Relaxed structures from a DFT study of interstitial F at the Σ5 (310)[001] symmetric tilt grain boundary in L12 Al3Sc

They can include metastable forms and reference structures, such as a clean host or a free molecule. Learned potentials proposed many of the starting structures, and made any amorphous part.

A periodic cell (Al132FSc44), relaxed in r2SCAN with the first 24 atoms held:
177
Lattice="8.1732 0 0 4.0866 12.923 0 0 0 29.1493" pbc="T T T"
Al 3.065 8.679 0.652
Al 7.152 8.679 0.652
Al 3.065 2.18 0.864
Al 7.152 2.18 0.864
Al 1.022 0.281 1.239
Al 5.108 0.281 1.239
Al 5.108 6.674 1.205
Al 9.195 6.674 1.205
Al 3.065 4.714 1.862
Al 7.152 4.714 1.862
Sc 7.152 11.267 1.947
Sc 11.238 11.267 1.947
Al 3.065 8.885 27.265
Al 7.152 8.885 27.265
Al 3.065 2.257 27.366
Al 7.152 2.257 27.366
Sc 5.108 10.694 28.375
Sc 9.195 10.694 28.375
Al 7.152 12.734 28.604
Al 11.238 12.734 28.604
Sc 5.108 3.984 28.725
Sc 9.195 3.984 28.725
Al 3.065 6.12 28.768
Al 7.152 6.12 28.768
Al 5.108 9.31 2.43
Al 9.194 9.309 2.429
Al 1.022 2.917 2.5
Al 5.109 2.917 2.499
Al 3.065 0.917 3.249
Al 7.152 0.918 3.249
Sc 3.065 7.354 3.213
Sc 7.152 7.354 3.215
Al 5.107 5.426 3.847
Al 9.195 5.426 3.846
Al 5.107 11.903 3.845
Al 9.194 11.902 3.846
Sc 3.065 3.514 4.53
Sc 7.152 3.514 4.53
Al 7.15 9.942 4.483
Al 11.237 9.942 4.484
Al 1.021 1.559 5.141
Al 5.108 1.559 5.141
Al 5.107 8.008 5.143
Al 9.195 8.008 5.143
Al 3.064 6.075 5.808
Al 7.15 6.075 5.81
Sc 7.15 12.536 5.776
Sc 11.237 12.537 5.776
Al 5.108 10.586 6.424
Al 9.193 10.586 6.425
Al 5.107 4.145 6.461
Al 9.194 4.145 6.46
Al 3.064 2.196 7.094
Al 7.15 2.196 7.094
Sc 3.063 8.642 7.106
Sc 7.15 8.643 7.1
Al 1.02 0.256 7.713
Al 5.106 0.256 7.713
Al 5.109 6.709 7.744
Al 9.191 6.709 7.743
Al 7.149 11.229 8.35
Sc 3.062 4.777 8.411
Sc 7.149 4.776 8.409
Al 11.235 11.23 8.352
Al 1.014 2.834 9.043
Al 5.109 2.834 9.042
Al 5.108 9.275 9.033
Al 9.19 9.274 9.033
Sc 7.149 0.875 9.647
Sc 3.062 0.878 9.65
Al 3.062 7.343 9.733
Al 7.149 7.335 9.762
Al 5.104 11.876 10.273
Al 9.194 11.876 10.273
Al 5.117 5.444 10.369
Al 9.179 5.445 10.369
Sc 7.149 9.943 10.895
Sc 11.236 9.937 10.891
Al 3.062 3.429 10.97
Al 7.148 3.426 10.996
Al 1.011 1.487 11.597
Al 5.114 1.488 11.598
Al 5.115 8.046 11.758
Al 9.182 8.047 11.758
Sc 3.062 6.029 12.333
Al 7.148 12.44 12.28
Al 11.235 12.455 12.292
Sc 7.15 5.948 12.472
Al 5.064 3.988 12.689
Al 9.233 3.987 12.687
Al 5.096 10.651 12.769
Al 9.202 10.651 12.769
Sc 3.063 2.124 13.629
Sc 7.148 2.189 13.711
Al 1.026 0.165 14.009
Al 5.098 0.165 14.009
Sc 3.064 8.948 14.144
Sc 7.149 9.014 14.148
Al 5.087 6.864 14.194
Al 9.213 6.865 14.194
Al 5.674 4.402 15.141
Al 8.625 4.404 15.138
Al 5.078 10.748 15.429
Al 9.22 10.748 15.429
F 3.063 2.765 15.664
Al 3.065 6.21 15.777
Al 7.151 6.554 15.829
Al 7.152 12.548 15.829
Al 11.238 12.698 15.822
Al 5.05 8.249 16.448
Al 9.252 8.25 16.449
Sc 1.044 1.728 16.47
Sc 5.088 1.729 16.47
Al 7.15 10.005 17.075
Al 11.237 10.065 17.098
Al 7.152 3.575 17.243
Al 3.067 3.746 17.27
Sc 5.128 5.593 17.796
Sc 9.175 5.593 17.795
Al 5.099 12.038 17.815
Al 9.206 12.039 17.814
Al 3.066 1.028 18.431
Al 7.153 1.029 18.411
Al 3.065 7.516 18.439
Al 7.152 7.517 18.485
Al 1.055 2.984 19.082
Al 5.078 2.983 19.083
Sc 5.106 9.433 19.125
Sc 9.197 9.432 19.125
Al 7.151 11.377 19.715
Al 11.237 11.375 19.737
Al 7.151 4.931 19.756
Al 3.065 4.972 19.783
Sc 1.02 0.387 20.37
Sc 5.113 0.387 20.37
Al 5.11 6.861 20.408
Al 9.194 6.861 20.408
Al 3.065 2.337 21.02
Al 7.151 2.337 21.015
Al 3.065 8.782 21.055
Al 7.151 8.795 21.064
Sc 5.113 4.28 21.704
Sc 9.192 4.28 21.704
Al 5.11 10.731 21.693
Al 9.195 10.73 21.693
Al 3.066 6.217 22.341
Al 7.152 6.219 22.338
Al 7.153 12.662 22.311
Al 11.239 12.665 22.315
Al 1.021 1.687 22.951
Al 5.111 1.686 22.951
Sc 5.109 8.148 23.009
Sc 9.197 8.148 23.008
Al 3.066 3.635 23.629
Al 7.152 3.637 23.631
Al 11.239 10.087 23.648
Al 7.153 10.086 23.65
Al 5.109 5.572 24.331
Al 9.195 5.572 24.331
Sc 5.11 12.037 24.255
Sc 9.196 12.036 24.255
Al 3.066 1.03 24.878
Al 7.153 1.03 24.881
Al 3.067 7.465 24.949
Al 7.154 7.463 24.948
Sc 1.023 2.969 25.492
Sc 5.108 2.969 25.492
Al 5.109 9.491 25.596
Al 9.194 9.491 25.595
Al 7.151 11.406 26.23
Al 11.238 11.405 26.228
Al 3.065 4.864 26.346
Al 7.153 4.864 26.346
Al 1.021 0.449 26.899
Al 5.108 0.449 26.9
Sc 5.108 6.904 26.949
Sc 9.194 6.905 26.95

A periodic cell (Al132FSc44), relaxed in r2SCAN with the first 24 atoms held:
177
Lattice="8.1732 0 0 4.0866 12.923 0 0 0 29.1493" pbc="T T T"
Al 3.065 8.679 0.652
Al 7.152 8.679 0.652
Al 3.065 2.18 0.864
Al 7.152 2.18 0.864
Al 1.022 0.281 1.239
Al 5.108 0.281 1.239
Al 5.108 6.674 1.205
Al 9.195 6.674 1.205
Al 3.065 4.714 1.862
Al 7.152 4.714 1.862
Sc 7.152 11.267 1.947
Sc 11.238 11.267 1.947
Al 3.065 8.885 27.265
Al 7.152 8.885 27.265
Al 3.065 2.257 27.366
Al 7.152 2.257 27.366
Sc 5.108 10.694 28.375
Sc 9.195 10.694 28.375
Al 7.152 12.734 28.604
Al 11.238 12.734 28.604
Sc 5.108 3.984 28.725
Sc 9.195 3.984 28.725
Al 3.065 6.12 28.768
Al 7.152 6.12 28.768
Al 5.106 9.311 2.43
Al 9.193 9.311 2.429
Al 1.019 2.917 2.5
Al 5.107 2.918 2.5
Sc 3.062 7.356 3.213
Sc 7.148 7.356 3.213
Al 3.061 0.917 3.251
Al 7.147 0.918 3.252
Al 5.103 5.426 3.845
Al 9.189 5.427 3.844
Al 5.103 11.904 3.847
Al 9.19 11.905 3.848
Sc 3.058 3.515 4.528
Sc 7.146 3.514 4.53
Al 7.145 9.944 4.485
Al 11.233 9.944 4.486
Al 1.015 1.559 5.145
Al 5.1 1.56 5.145
Al 5.101 8.01 5.143
Al 9.188 8.011 5.141
Al 3.056 6.078 5.803
Al 7.142 6.077 5.806
Sc 7.142 12.537 5.781
Sc 11.229 12.537 5.782
Al 5.099 10.588 6.429
Al 9.186 10.589 6.431
Al 5.098 4.144 6.457
Al 9.183 4.144 6.46
Al 3.054 2.194 7.092
Al 7.135 2.196 7.098
Sc 3.053 8.645 7.104
Sc 7.143 8.649 7.101
Al 1.007 0.257 7.721
Al 5.095 0.257 7.721
Al 5.098 6.716 7.736
Al 9.18 6.714 7.737
Sc 3.051 4.783 8.393
Sc 7.133 4.779 8.408
Al 7.138 11.23 8.36
Al 11.226 11.232 8.362
Al 5.083 2.831 9.043
Al 5.098 9.282 9.039
Al 9.181 9.278 9.04
Al 1.008 2.835 9.051
Sc 3.046 0.867 9.652
Sc 7.13 0.876 9.662
Al 3.053 7.347 9.731
Al 7.134 7.345 9.745
Al 5.092 11.88 10.294
Al 9.18 11.88 10.291
Al 5.085 5.446 10.361
Al 9.174 5.463 10.352
Sc 7.143 9.946 10.906
Sc 11.226 9.938 10.908
Al 3.034 3.419 10.952
Al 7.17 3.42 10.972
Al 1.007 1.493 11.632
Al 5.069 1.507 11.639
Al 9.18 8.048 11.771
Al 5.104 8.058 11.76
Sc 3.066 6.036 12.341
Al 7.135 12.456 12.319
Al 11.219 12.462 12.308
Sc 7.11 5.995 12.398
Al 5.146 3.984 12.635
Al 9.156 4.022 12.662
Al 5.1 10.642 12.787
Al 9.19 10.661 12.786
Sc 2.999 2.151 13.802
Sc 7.141 2.206 13.768
F 3.703 4.252 13.874
Al 0.989 0.154 14.029
Al 5.097 0.184 14.031
Al 9.209 6.78 14.209
Al 5.143 6.882 14.229
Sc 3.055 8.934 14.153
Sc 7.181 8.96 14.166
Al 9.052 4.254 15.238
Al 5.386 4.28 15.254
Al 5.108 10.739 15.444
Al 9.209 10.75 15.444
Al 7.179 6.347 15.842
Al 7.155 12.658 15.819
Al 11.242 12.654 15.829
Al 3.083 6.37 15.856
Al 9.215 8.231 16.45
Sc 1.041 1.682 16.514
Sc 5.128 1.684 16.517
Al 5.136 8.244 16.473
Al 3.093 3.636 16.995
Al 7.189 3.613 17.135
Al 7.165 10.033 17.091
Al 11.249 10.023 17.094
Sc 5.12 5.581 17.796
Sc 9.23 5.588 17.813
Al 5.124 12.022 17.832
Al 9.207 12.024 17.833
Al 3.081 1.033 18.428
Al 7.169 1.028 18.43
Al 3.082 7.516 18.463
Al 7.172 7.51 18.457
Al 1.063 2.986 19.076
Al 5.107 2.986 19.079
Sc 5.124 9.428 19.13
Sc 9.208 9.429 19.126
Al 3.083 4.919 19.736
Al 7.169 4.924 19.737
Al 7.164 11.377 19.735
Al 11.251 11.373 19.738
Sc 1.036 0.391 20.37
Sc 5.123 0.39 20.37
Al 5.122 6.854 20.402
Al 9.212 6.856 20.404
Al 3.08 2.333 21.026
Al 7.164 2.338 21.013
Al 3.078 8.788 21.059
Al 7.164 8.788 21.059
Sc 5.121 4.277 21.696
Sc 9.208 4.277 21.693
Al 5.121 10.731 21.695
Al 9.206 10.732 21.694
Al 3.077 6.212 22.328
Al 7.162 6.213 22.332
Al 7.163 12.664 22.316
Al 11.249 12.665 22.315
Al 1.03 1.687 22.951
Al 5.119 1.687 22.952
Sc 5.119 8.147 23.006
Sc 9.205 8.146 23.004
Al 3.074 3.636 23.627
Al 7.161 3.636 23.625
Al 11.247 10.085 23.65
Al 7.161 10.085 23.65
Al 5.116 5.571 24.326
Al 9.203 5.571 24.325
Sc 5.116 12.037 24.256
Sc 9.203 12.037 24.257
Al 3.072 1.03 24.88
Al 7.158 1.03 24.881
Al 3.073 7.462 24.944
Al 7.159 7.461 24.945
Sc 1.027 2.97 25.49
Sc 5.113 2.97 25.492
Al 5.112 9.489 25.595
Al 9.198 9.489 25.595
Al 7.155 11.405 26.23
Al 11.241 11.404 26.23
Al 3.07 4.863 26.345
Al 7.157 4.864 26.343
Al 1.023 0.449 26.9
Al 5.11 0.449 26.9
Sc 5.11 6.902 26.947
Sc 9.197 6.903 26.947

A periodic cell (Al132FSc44), relaxed in r2SCAN with the first 24 atoms held:
177
Lattice="8.1732 0 0 4.0866 12.923 0 0 0 29.1493" pbc="T T T"
Al 3.065 8.679 0.652
Al 7.152 8.679 0.652
Al 3.065 2.18 0.864
Al 7.152 2.18 0.864
Al 1.022 0.281 1.239
Al 5.108 0.281 1.239
Al 5.108 6.674 1.205
Al 9.195 6.674 1.205
Al 3.065 4.714 1.862
Al 7.152 4.714 1.862
Sc 7.152 11.267 1.947
Sc 11.238 11.267 1.947
Al 3.065 8.885 27.265
Al 7.152 8.885 27.265
Al 3.065 2.257 27.366
Al 7.152 2.257 27.366
Sc 5.108 10.694 28.375
Sc 9.195 10.694 28.375
Al 7.152 12.734 28.604
Al 11.238 12.734 28.604
Sc 5.108 3.984 28.725
Sc 9.195 3.984 28.725
Al 3.065 6.12 28.768
Al 7.152 6.12 28.768
Al 5.108 9.313 2.427
Al 9.195 9.313 2.427
Al 1.022 2.919 2.5
Al 5.109 2.92 2.5
Sc 3.066 7.36 3.211
Sc 7.153 7.359 3.211
Al 3.064 0.92 3.252
Al 7.154 0.921 3.251
Al 5.108 5.43 3.847
Al 9.195 5.43 3.845
Al 5.108 11.91 3.847
Al 9.194 11.91 3.846
Sc 3.066 3.517 4.531
Sc 7.154 3.517 4.53
Al 7.152 9.952 4.48
Al 11.237 9.952 4.48
Al 1.023 1.565 5.144
Al 5.108 1.565 5.145
Al 5.109 8.019 5.134
Al 9.197 8.015 5.135
Al 3.069 6.082 5.802
Al 7.151 6.081 5.798
Sc 7.151 12.544 5.782
Sc 11.236 12.546 5.781
Al 5.109 10.603 6.428
Al 9.195 10.602 6.424
Al 5.108 4.148 6.456
Al 9.197 4.151 6.457
Al 3.065 2.202 7.103
Al 7.15 2.202 7.098
Sc 3.066 8.662 7.089
Sc 7.152 8.664 7.081
Al 1.022 0.273 7.724
Al 5.103 0.27 7.728
Al 5.113 6.721 7.722
Al 9.191 6.722 7.73
Sc 3.068 4.781 8.406
Sc 7.151 4.771 8.396
Al 7.141 11.245 8.368
Al 11.242 11.254 8.351
Al 5.115 9.277 9.045
Al 9.189 9.313 9.021
Al 1.021 2.846 9.056
Al 5.103 2.846 9.058
Sc 3.061 0.893 9.675
Sc 7.145 0.902 9.661
Al 7.174 7.343 9.674
Al 3.017 7.351 9.686
Al 9.188 5.444 10.348
Al 5.114 11.91 10.288
Al 9.182 11.911 10.306
Al 5.119 5.49 10.351
Sc 7.148 9.953 10.935
Sc 11.241 10.005 10.885
Al 3.064 3.439 11.008
Al 7.145 3.454 11.006
Al 1.015 1.531 11.647
Al 5.098 1.537 11.648
Al 4.851 8.014 11.637
Al 9.321 8.041 11.689
Al 11.207 12.548 12.304
Sc 3.067 5.99 12.366
Sc 7.156 6.045 12.378
Al 7.138 12.471 12.351
F 6.482 8.289 12.465
Al 9.183 4.041 12.691
Al 5.116 4.052 12.695
Al 9.207 10.664 12.809
Al 4.997 10.789 12.819
Sc 3.059 2.241 13.796
Sc 7.136 2.263 13.8
Al 0.996 0.231 14.04
Al 5.109 0.205 14.036
Al 9.206 6.831 14.188
Sc 3.093 8.924 14.167
Al 5.027 6.688 14.318
Sc 7.2 9.028 14.306
Al 9.187 4.247 15.234
Al 5.091 4.18 15.256
Al 5.1 10.762 15.457
Al 9.237 10.776 15.474
Al 7.162 6.256 15.777
Al 7.146 12.63 15.804
Al 11.24 12.659 15.838
Al 3.004 6.244 15.853
Sc 5.095 1.645 16.545
Sc 1.018 1.654 16.539
Al 5.111 8.233 16.464
Al 9.198 8.223 16.469
Al 3.053 3.602 17.032
Al 7.145 3.603 17.019
Al 7.153 10.027 17.126
Al 11.248 10.008 17.117
Sc 5.105 5.572 17.788
Sc 9.179 5.562 17.812
Al 5.102 12.002 17.855
Al 9.19 12.005 17.865
Al 3.059 1.012 18.446
Al 7.147 1.018 18.446
Al 7.149 7.501 18.44
Al 3.059 7.495 18.457
Al 1.017 2.973 19.081
Al 5.105 2.976 19.08
Sc 5.104 9.405 19.143
Sc 9.194 9.41 19.143
Al 3.063 4.909 19.737
Al 7.142 4.911 19.734
Al 11.236 11.361 19.75
Al 7.148 11.36 19.752
Sc 1.02 0.382 20.38
Sc 5.105 0.381 20.384
Al 5.106 6.837 20.403
Al 9.191 6.841 20.406
Al 3.062 2.328 21.023
Al 7.147 2.328 21.024
Al 3.063 8.773 21.066
Al 7.149 8.771 21.064
Sc 5.107 4.267 21.696
Sc 9.191 4.268 21.694
Al 5.106 10.72 21.702
Al 9.192 10.72 21.703
Al 3.063 6.202 22.33
Al 7.149 6.202 22.331
Al 7.15 12.657 22.323
Al 11.237 12.656 22.322
Al 1.021 1.681 22.956
Al 5.105 1.68 22.956
Sc 5.107 8.138 23.008
Sc 9.194 8.138 23.008
Al 3.063 3.631 23.628
Al 7.151 3.631 23.628
Al 7.151 10.077 23.654
Al 11.238 10.077 23.656
Al 5.107 5.564 24.326
Al 9.193 5.564 24.326
Sc 5.107 12.031 24.26
Sc 9.194 12.031 24.261
Al 3.064 1.025 24.885
Al 7.151 1.025 24.885
Al 3.066 7.456 24.946
Al 7.152 7.457 24.947
Sc 1.021 2.966 25.492
Sc 5.107 2.966 25.492
Al 5.108 9.485 25.596
Al 9.194 9.485 25.596
Al 7.15 11.402 26.232
Al 11.237 11.402 26.232
Al 3.065 4.861 26.344
Al 7.151 4.861 26.345
Al 1.021 0.448 26.902
Al 5.108 0.447 26.902
Sc 5.107 6.9 26.947
Sc 9.195 6.9 26.946

A periodic cell (Al132FSc44), relaxed in r2SCAN with the first 24 atoms held:
177
Lattice="8.1732 0 0 4.0866 12.923 0 0 0 29.1493" pbc="T T T"
Al 3.065 8.679 0.652
Al 7.152 8.679 0.652
Al 3.065 2.18 0.864
Al 7.152 2.18 0.864
Al 1.022 0.281 1.239
Al 5.108 0.281 1.239
Al 5.108 6.674 1.205
Al 9.195 6.674 1.205
Al 3.065 4.714 1.862
Al 7.152 4.714 1.862
Sc 7.152 11.267 1.947
Sc 11.238 11.267 1.947
Al 3.065 8.885 27.265
Al 7.152 8.885 27.265
Al 3.065 2.257 27.366
Al 7.152 2.257 27.366
Sc 5.108 10.694 28.375
Sc 9.195 10.694 28.375
Al 7.152 12.734 28.604
Al 11.238 12.734 28.604
Sc 5.108 3.984 28.725
Sc 9.195 3.984 28.725
Al 3.065 6.12 28.768
Al 7.152 6.12 28.768
Al 5.108 9.317 2.428
Al 9.195 9.316 2.429
Al 1.021 2.925 2.498
Al 5.109 2.925 2.499
Al 3.066 0.928 3.249
Al 7.152 0.929 3.249
Sc 3.067 7.368 3.212
Sc 7.152 7.367 3.212
Al 5.108 5.441 3.845
Al 9.195 5.442 3.844
Al 5.109 11.919 3.845
Al 9.196 11.92 3.844
Sc 3.064 3.533 4.527
Sc 7.153 3.534 4.527
Al 7.153 9.961 4.483
Al 11.239 9.961 4.486
Al 1.022 1.581 5.138
Al 5.109 1.581 5.139
Al 5.109 8.031 5.14
Al 9.196 8.03 5.139
Al 3.064 6.101 5.805
Al 7.151 6.101 5.805
Sc 7.152 12.562 5.778
Sc 11.239 12.561 5.778
Al 5.109 10.618 6.433
Al 9.198 10.615 6.423
Al 5.107 4.173 6.455
Al 9.195 4.177 6.455
Al 3.064 2.232 7.088
Al 7.152 2.229 7.087
Sc 3.066 8.677 7.102
Sc 7.153 8.679 7.094
Al 1.022 0.292 7.712
Al 5.11 0.288 7.715
Al 5.107 6.743 7.729
Al 9.192 6.747 7.739
Sc 3.062 4.812 8.409
Sc 7.146 4.808 8.406
Al 7.163 11.274 8.35
Al 11.239 11.271 8.359
Al 1.018 2.878 9.045
Al 5.106 2.882 9.045
Al 5.115 9.311 9.032
Al 9.208 9.327 9.023
Sc 3.068 0.94 9.629
Sc 7.151 0.939 9.632
Al 3.065 7.394 9.735
Al 7.139 7.375 9.722
Al 5.099 5.493 10.349
Al 9.185 5.475 10.345
Al 5.107 11.928 10.277
Al 9.201 11.941 10.323
Sc 7.173 9.988 10.879
Sc 11.255 9.982 10.919
Al 3.067 3.484 11.003
Al 7.145 3.475 11.001
Al 1.025 1.586 11.628
Al 5.102 1.583 11.63
Al 9.103 8.004 11.674
Al 5.133 8.074 11.787
Al 7.136 12.649 12.229
Al 11.291 12.707 12.231
Sc 7.144 6.012 12.342
Sc 3.06 6.059 12.347
Al 5.1 4.076 12.704
Al 9.198 4.069 12.703
Al 5.304 10.758 12.801
Al 8.901 10.73 12.873
F 10.679 10.212 13.007
Sc 3.07 2.26 13.819
Sc 7.146 2.277 13.816
Al 1.007 0.209 14.028
Al 5.114 0.185 14.022
Al 5.135 6.694 14.218
Al 9.199 6.777 14.181
Sc 7.121 8.849 14.197
Sc 3.174 8.765 14.284
Al 5.117 4.173 15.266
Al 9.184 4.207 15.254
Al 5.115 10.724 15.444
Al 9.117 10.726 15.517
Al 3.061 6.166 15.794
Al 7.176 6.2 15.816
Al 7.127 12.647 15.846
Al 11.222 12.607 15.835
Sc 1.009 1.622 16.54
Sc 5.102 1.62 16.545
Al 5.131 8.158 16.468
Al 9.194 8.164 16.454
Al 3.06 3.569 17.022
Al 7.151 3.57 17.036
Al 7.122 9.961 17.125
Al 11.242 9.972 17.086
Sc 5.108 5.523 17.815
Sc 9.198 5.523 17.823
Al 5.101 11.966 17.848
Al 9.188 11.979 17.862
Al 3.055 0.984 18.447
Al 7.147 0.981 18.443
Al 3.066 7.458 18.436
Al 7.153 7.454 18.451
Al 1.021 2.939 19.085
Al 5.105 2.94 19.086
Sc 5.103 9.37 19.14
Sc 9.195 9.373 19.126
Al 3.065 4.879 19.744
Al 7.149 4.877 19.744
Al 7.145 11.328 19.745
Al 11.234 11.327 19.745
Sc 1.017 0.352 20.382
Sc 5.105 0.351 20.381
Al 5.107 6.81 20.409
Al 9.196 6.813 20.409
Al 3.062 2.299 21.027
Al 7.148 2.298 21.028
Al 3.062 8.745 21.061
Al 7.152 8.745 21.061
Sc 5.107 4.242 21.697
Sc 9.194 4.242 21.697
Al 5.106 10.695 21.7
Al 9.193 10.694 21.697
Al 3.064 6.18 22.333
Al 7.151 6.181 22.332
Al 7.149 12.632 22.321
Al 11.236 12.633 22.321
Al 1.019 1.659 22.957
Al 5.107 1.659 22.957
Sc 5.108 8.119 23.009
Sc 9.195 8.118 23.01
Al 3.064 3.612 23.629
Al 7.151 3.613 23.629
Al 7.151 10.06 23.653
Al 11.238 10.06 23.653
Al 5.107 5.55 24.328
Al 9.193 5.549 24.328
Sc 5.108 12.016 24.258
Sc 9.194 12.016 24.259
Al 3.065 1.011 24.887
Al 7.151 1.011 24.886
Al 3.066 7.445 24.948
Al 7.152 7.445 24.947
Sc 1.021 2.954 25.492
Sc 5.107 2.955 25.492
Al 5.108 9.475 25.596
Al 9.194 9.476 25.596
Al 7.15 11.396 26.232
Al 11.237 11.396 26.231
Al 3.065 4.854 26.346
Al 7.151 4.854 26.346
Al 1.021 0.441 26.901
Al 5.108 0.44 26.9
Sc 5.108 6.895 26.947
Sc 9.194 6.895 26.946

A periodic cell (Al132FSc44), relaxed in r2SCAN with the first 24 atoms held:
177
Lattice="8.1732 0 0 4.0866 12.923 0 0 0 29.1493" pbc="T T T"
Al 3.065 8.679 0.652
Al 7.152 8.679 0.652
Al 3.065 2.18 0.864
Al 7.152 2.18 0.864
Al 1.022 0.281 1.239
Al 5.108 0.281 1.239
Al 5.108 6.674 1.205
Al 9.195 6.674 1.205
Al 3.065 4.714 1.862
Al 7.152 4.714 1.862
Sc 7.152 11.267 1.947
Sc 11.238 11.267 1.947
Al 3.065 8.885 27.265
Al 7.152 8.885 27.265
Al 3.065 2.257 27.366
Al 7.152 2.257 27.366
Sc 5.108 10.694 28.375
Sc 9.195 10.694 28.375
Al 7.152 12.734 28.604
Al 11.238 12.734 28.604
Sc 5.108 3.984 28.725
Sc 9.195 3.984 28.725
Al 3.065 6.12 28.768
Al 7.152 6.12 28.768
Al 5.108 9.314 2.427
Al 9.195 9.313 2.427
Al 1.022 2.922 2.499
Al 5.108 2.923 2.498
Al 3.064 0.925 3.248
Al 7.153 0.924 3.248
Sc 3.065 7.362 3.211
Sc 7.152 7.362 3.21
Al 5.108 5.435 3.843
Al 9.194 5.435 3.844
Al 5.107 11.914 3.842
Al 9.194 11.913 3.842
Sc 3.065 3.525 4.528
Sc 7.152 3.525 4.528
Al 7.151 9.954 4.48
Al 11.237 9.954 4.48
Al 1.021 1.572 5.139
Al 5.108 1.573 5.137
Al 5.108 8.022 5.136
Al 9.194 8.022 5.135
Al 3.064 6.091 5.801
Al 7.15 6.091 5.801
Sc 7.151 12.553 5.772
Sc 11.236 12.553 5.773
Al 5.108 10.605 6.419
Al 9.194 10.605 6.419
Al 5.107 4.163 6.456
Al 9.194 4.164 6.454
Al 3.063 2.216 7.092
Al 7.151 2.216 7.092
Sc 3.063 8.664 7.092
Sc 7.15 8.664 7.092
Al 1.02 0.276 7.709
Al 5.106 0.279 7.709
Al 5.106 6.733 7.729
Al 9.193 6.732 7.728
Al 7.146 11.254 8.344
Al 11.239 11.254 8.345
Sc 3.06 4.802 8.401
Sc 7.151 4.801 8.402
Al 1.019 2.857 9.044
Al 5.105 2.865 9.047
Al 5.106 9.303 9.021
Al 9.192 9.304 9.019
Sc 3.071 0.902 9.638
Sc 7.14 0.902 9.64
Al 3.062 7.37 9.727
Al 7.149 7.371 9.728
Al 5.104 5.48 10.341
Al 5.105 11.905 10.268
Al 9.193 11.908 10.274
Al 9.191 5.471 10.35
Sc 7.158 9.97 10.882
Sc 11.226 9.969 10.882
Al 3.065 3.458 10.987
Al 7.147 3.459 10.988
Al 1.022 1.533 11.562
Al 5.105 1.54 11.625
Al 5.106 8.063 11.741
Al 9.192 8.085 11.744
Al 7.153 12.502 12.285
Al 11.233 12.503 12.284
Sc 3.054 6.046 12.36
Sc 7.159 6.044 12.361
Al 9.195 4.046 12.675
Al 5.104 4.078 12.662
Al 5.104 10.576 12.733
Al 9.193 10.678 12.781
Sc 3.132 2.262 13.755
Sc 7.078 2.264 13.753
Al 5.107 0.181 14.017
Al 5.107 12.869 13.976
Al 5.108 6.817 14.184
Al 9.193 6.901 14.17
Sc 3.076 8.974 14.17
Sc 7.134 8.977 14.168
F 1.014 1.689 14.53
Al 5.106 4.247 15.211
Al 9.192 4.407 15.198
Al 9.193 10.724 15.444
Al 5.104 10.719 15.474
Al 3.058 6.283 15.775
Al 7.157 6.283 15.778
Al 7.166 12.545 15.874
Al 11.222 12.542 15.879
Sc 5.109 1.641 16.514
Al 5.108 8.204 16.456
Al 9.196 8.214 16.461
Sc 1.021 1.64 16.623
Al 3.056 3.612 16.997
Al 7.156 3.613 16.999
Al 7.149 9.988 17.12
Al 11.238 9.986 17.119
Sc 5.107 5.56 17.794
Sc 9.195 5.562 17.813
Al 5.108 11.97 17.884
Al 9.195 11.98 17.861
Al 3.078 1 18.46
Al 7.139 1 18.461
Al 3.063 7.476 18.452
Al 7.152 7.476 18.451
Al 1.021 2.974 19.103
Al 5.109 2.96 19.069
Sc 9.194 9.388 19.145
Sc 5.108 9.377 19.152
Al 3.066 4.896 19.737
Al 7.148 4.897 19.737
Al 7.151 11.338 19.759
Al 11.237 11.338 19.759
Sc 1.022 0.367 20.388
Sc 5.109 0.364 20.392
Al 5.108 6.821 20.409
Al 9.195 6.826 20.41
Al 3.066 2.316 21.028
Al 7.149 2.316 21.028
Al 3.064 8.757 21.07
Al 7.152 8.756 21.071
Sc 5.108 4.256 21.698
Sc 9.195 4.258 21.702
Al 5.108 10.705 21.71
Al 9.195 10.706 21.706
Al 3.066 6.191 22.334
Al 7.151 6.191 22.333
Al 7.151 12.643 22.326
Al 11.24 12.643 22.326
Al 1.022 1.671 22.959
Al 5.108 1.671 22.959
Sc 5.109 8.125 23.013
Sc 9.195 8.126 23.012
Al 3.066 3.623 23.631
Al 7.151 3.622 23.631
Al 7.152 10.068 23.659
Al 11.24 10.068 23.658
Al 5.108 5.556 24.33
Al 9.195 5.558 24.331
Sc 5.109 12.025 24.264
Sc 9.195 12.025 24.262
Al 3.065 1.019 24.887
Al 7.153 1.019 24.888
Al 7.153 7.45 24.949
Al 3.066 7.45 24.949
Sc 1.022 2.961 25.493
Sc 5.108 2.96 25.493
Al 5.108 9.48 25.598
Al 9.195 9.48 25.597
Al 7.151 11.399 26.233
Al 11.238 11.399 26.233
Al 3.066 4.857 26.346
Al 7.152 4.857 26.348
Al 1.021 0.444 26.903
Al 5.108 0.444 26.903
Sc 5.108 6.898 26.949
Sc 9.195 6.897 26.949
